Relaxed surfaces of NiFe3Ge4 (R3)

Miller indices refer to the conventional cell with roughly a = 6.7 Å, c = 8.2 Å. A slab's termination, or an adsorbate's site, needn't be the most stable one. Unless it was free, the lattice is the bulk crystal's, which may come from another functional.

A (10-11) slab (9 Fe, 12 Ge and 3 Ni atoms, net moment 7.3 μB), relaxed in r2SCAN with the first 8 atoms held:
24
Lattice="4.6559 0 0 -0.0089 4.7094 0 0 0 26.9673" pbc="T T F"
Ge 0.775 0.7 11.847
Fe 2.974 1.807 11.786
Ge 3.063 4.054 12.714
Fe 0.601 2.966 12.759
Fe 1.687 0.68 14.123
Ge 3.915 1.629 14.234
Ge 1.581 3.141 15.019
Ni 4.014 4.112 15.181
Ge 0.636 0.764 6.989
Fe 2.91 1.894 7.305
Ge 2.829 4.192 7.46
Fe 0.487 3.026 7.955
Fe 1.642 0.642 9.37
Ge 3.938 1.502 9.53
Ge 1.648 3.088 10.181
Ni 4.041 4.026 10.512
Fe 3.011 1.868 16.517
Ge 0.754 0.771 16.601
Fe 0.61 3.03 17.45
Ge 3.025 4.116 17.422
Fe 1.706 0.828 18.854
Ge 3.981 1.763 19.201
Ni 4.084 4.155 19.559
Ge 1.679 3.272 19.814

A (10-11) slab (9 Fe, 12 Ge and 3 Ni atoms, net moment 6.6 μB), relaxed in r2SCAN with the first 8 atoms held:
24
Lattice="4.6559 0 0 -0.0089 4.7094 0 0 0 26.9244" pbc="T T F"
Fe 1.687 0.68 11.786
Ge 3.915 1.629 11.897
Ge 1.581 3.141 12.682
Ni 4.014 4.112 12.845
Ge 0.781 0.763 14.226
Fe 2.98 1.87 14.165
Fe 0.607 3.029 15.138
Ge 3.069 4.117 15.093
Ge 3.947 1.526 7.101
Fe 1.661 0.642 7.232
Ge 1.663 3.025 7.715
Ni 4.028 4.036 8.158
Ge 0.737 0.721 9.529
Fe 2.992 1.795 9.454
Ge 3.024 4.048 10.325
Fe 0.62 2.987 10.406
Fe 1.679 0.752 16.508
Ge 3.943 1.68 16.671
Ge 1.628 3.207 17.4
Ni 4.004 4.155 17.532
Fe 2.947 1.828 18.923
Ge 0.673 0.735 19.203
Fe 0.697 3.063 19.675
Ge 3.091 4.07 19.94

A (01-12) slab (12 Fe, 16 Ge and 4 Ni atoms, net moment 8.7 μB), relaxed in r2SCAN with the first 13 atoms held:
32
Lattice="4.7094 0 0 0.0717 6.6228 0 0 0 26.8899" pbc="T T F"
Ge 3.142 0.605 10.983
Ni 0.659 0.003 11.722
Fe 2.971 4.956 11.91
Fe 4.095 2.387 12.632
Ge 0.724 4.361 12.627
Ge 1.634 1.677 13.189
Ge 4.01 0.013 13.701
Fe 1.816 5.867 14.22
Ge 3.151 3.874 14.298
Ni 0.668 3.272 15.037
Fe 2.908 1.602 15.225
Ge 0.662 1.007 15.943
Fe 4.104 5.656 15.948
Ge 4.081 6.427 6.951
Ge 3.04 3.907 7.607
Fe 1.774 5.994 7.647
Ni 0.63 3.467 8.482
Fe 2.919 1.686 8.618
Ge 0.616 1.157 8.964
Fe 4.134 5.757 9.33
Ge 1.696 5.077 9.881
Ge 4.029 3.382 10.388
Fe 1.773 2.553 10.828
Ge 1.647 4.977 16.5
Ge 4.076 3.273 16.991
Fe 1.799 2.53 17.465
Ge 3.125 0.438 17.853
Ni 0.732 0.017 18.321
Fe 2.862 4.699 18.496
Fe 4.108 2.27 19.199
Ge 0.588 4.424 19.328
Ge 1.712 1.871 19.867

A (11-20) slab (12 Fe, 16 Ge and 4 Ni atoms, net moment 9.6 μB), relaxed in r2SCAN with the first 11 atoms held:
32
Lattice="4.6559 0 0 -0.003 6.7093 0 0 0 26.8765" pbc="T T F"
Fe 1.678 5.958 10.968
Fe 0.601 3.276 11.702
Fe 2.974 1.767 11.824
Ge 0.775 1.023 12.645
Ni 4.014 5.794 12.619
Ge 1.581 4.989 13.186
Ge 3.915 3.361 13.69
Ge 3.072 0.668 14.215
Fe 1.687 2.609 14.278
Fe 0.607 6.636 15.012
Fe 2.98 5.127 15.134
Ge 3.968 3.19 6.995
Ge 2.981 0.654 7.467
Fe 1.679 2.658 7.696
Fe 0.551 0.013 8.386
Fe 3.058 5.124 8.496
Ge 0.789 4.412 9.139
Ni 4.03 2.412 9.357
Ge 1.615 1.63 9.873
Ge 3.903 0.029 10.389
Ge 3.074 4.023 10.891
Ni 3.978 2.541 16.011
Ge 0.8 4.383 15.972
Ge 1.544 1.632 16.495
Ge 3.926 0.038 16.995
Fe 1.701 5.986 17.529
Ge 3.091 4.04 17.845
Fe 0.7 3.316 18.387
Fe 2.86 1.716 18.477
Ni 4.064 5.807 19.124
Ge 0.571 1.119 19.4
Ge 1.691 5.323 19.883

A (3-1-21) slab (15 Fe, 20 Ge and 5 Ni atoms, net moment 10.6 μB), relaxed in r2SCAN with the first 10 atoms held:
40
Lattice="4.6559 0 0 -0.0119 10.5898 0 0 0 23.246" pbc="T T F"
Ge 0.775 0.96 9.884
Ge 3.072 0.132 11.264
Ni 4.014 5.499 11.351
Fe 2.971 8.296 11.434
Ge 3.915 2.854 11.608
Ge 1.581 4.558 11.638
Fe 0.598 9.768 11.79
Fe 1.687 1.955 11.931
Ge 0.772 7.333 11.982
Ge 3.069 6.505 13.362
Ge 0.535 5.294 6.833
Ge 3.026 8.539 6.993
Ge 4.078 0.697 7.282
Ge 1.679 2.65 7.303
Ni 4.047 3.341 7.365
Fe 2.79 6.113 7.357
Fe 0.64 7.595 7.593
Fe 1.786 10.485 7.775
Ge 2.946 4.355 9.133
Ni 4.032 9.723 9.239
Fe 3.011 1.87 9.321
Ge 3.911 7.04 9.484
Ge 1.625 8.76 9.501
Fe 0.543 3.403 9.654
Fe 1.627 6.214 9.871
Ni 3.995 1.269 13.412
Fe 2.945 4.059 13.572
Ge 1.577 0.387 13.744
Ge 3.938 9.29 13.718
Fe 0.639 5.58 13.869
Fe 1.721 8.362 14.054
Ge 0.69 3.126 14.158
Ni 4.117 7.583 15.347
Fe 2.943 10.468 15.607
Fe 0.442 1.34 15.857
Ge 3.957 5.002 15.897
Ge 1.729 6.771 15.927
Fe 1.654 4.233 16.077
Ge 0.62 9.507 16.202
Ge 2.848 2.176 16.286

A (11-23) slab (15 Fe, 20 Ge and 5 Ni atoms, net moment 11.5 μB), relaxed in r2SCAN with the first 11 atoms held:
40
Lattice="4.6559 0 0 -0.0236 10.4772 0 0 0 23.3709" pbc="T T F"
Fe 2.968 3.371 9.942
Ge 3.895 8.382 9.927
Fe 0.595 3.968 11.333
Ge 1.56 9.379 11.309
Fe 1.681 1.313 11.521
Ge 0.761 6.561 11.618
Ge 3.057 4.96 11.781
Ni 3.994 10.173 11.892
Ge 3.91 2.11 12.047
Fe 2.959 7.577 12.061
Ge 1.575 3.107 13.429
Ge 1.599 1.002 7.043
Ge 3.836 4.101 7.241
Fe 0.488 6.111 7.276
Ge 0.641 8.631 7.294
Fe 1.577 3.375 7.395
Ge 2.883 7.011 7.437
Ni 3.993 1.811 7.747
Fe 2.854 9.604 7.923
Ge 1.609 5.204 9.172
Fe 0.564 10.254 9.169
Ge 0.737 2.378 9.519
Fe 1.629 7.618 9.454
Ge 3.021 0.792 9.644
Ni 3.986 5.983 9.813
Fe 0.648 8.146 13.472
Fe 1.666 5.53 13.639
Ge 0.763 0.261 13.718
Ge 3.058 9.148 13.902
Ni 3.983 3.859 13.974
Fe 2.986 1.289 14.229
Ge 3.946 6.285 14.197
Fe 0.522 1.924 15.462
Fe 1.633 9.752 15.726
Ge 1.574 7.371 15.903
Ni 3.978 8.088 15.885
Ge 0.605 4.501 16.005
Ge 2.941 2.899 16.12
Fe 2.906 5.4 16.147
Ge 3.93 10.44 16.339

A (21-31) slab (15 Fe, 20 Ge and 5 Ni atoms, net moment 11.9 μB), relaxed in r2SCAN with the first 16 atoms held:
40
Lattice="4.7094 0 0 -0.0454 10.4432 0 0 0 25.0146" pbc="T T F"
Ni 0.605 5.432 10.682
Fe 4.032 2.871 10.791
Ge 0.607 9.757 11.013
Ge 3.956 7.319 11.275
Ge 1.572 3.185 11.637
Ge 3.079 0.757 11.986
Fe 1.69 7.58 12.166
Fe 2.845 5.101 12.329
Ni 0.596 1.278 12.785
Fe 3.978 9.16 12.894
Ge 0.599 5.603 13.115
Ge 3.948 3.165 13.377
Ge 1.517 9.474 13.74
Ge 3.025 7.046 14.088
Fe 1.681 3.426 14.268
Fe 2.837 0.947 14.432
Ge 3.976 5.134 7.162
Ge 2.918 9.112 7.745
Fe 1.666 5.319 8.003
Fe 2.907 3.096 8.222
Fe 3.966 7.021 8.733
Ni 0.496 9.483 8.715
Ge 0.598 3.275 8.782
Ge 3.964 0.988 8.851
Ge 1.554 7.39 9.278
Ge 3.103 4.944 9.903
Fe 1.772 1.239 9.971
Fe 2.85 9.275 10.251
Ni 0.543 7.588 14.83
Fe 3.965 5.034 15.043
Ge 0.571 1.404 15.173
Ge 3.923 9.416 15.692
Ge 1.467 5.352 16.062
Fe 1.612 9.727 16.322
Ge 2.978 3.082 16.363
Fe 2.729 7.392 16.496
Ni 0.583 3.255 16.711
Fe 3.921 0.961 17.072
Ge 0.408 7.618 17.346
Ge 1.545 1.289 17.813
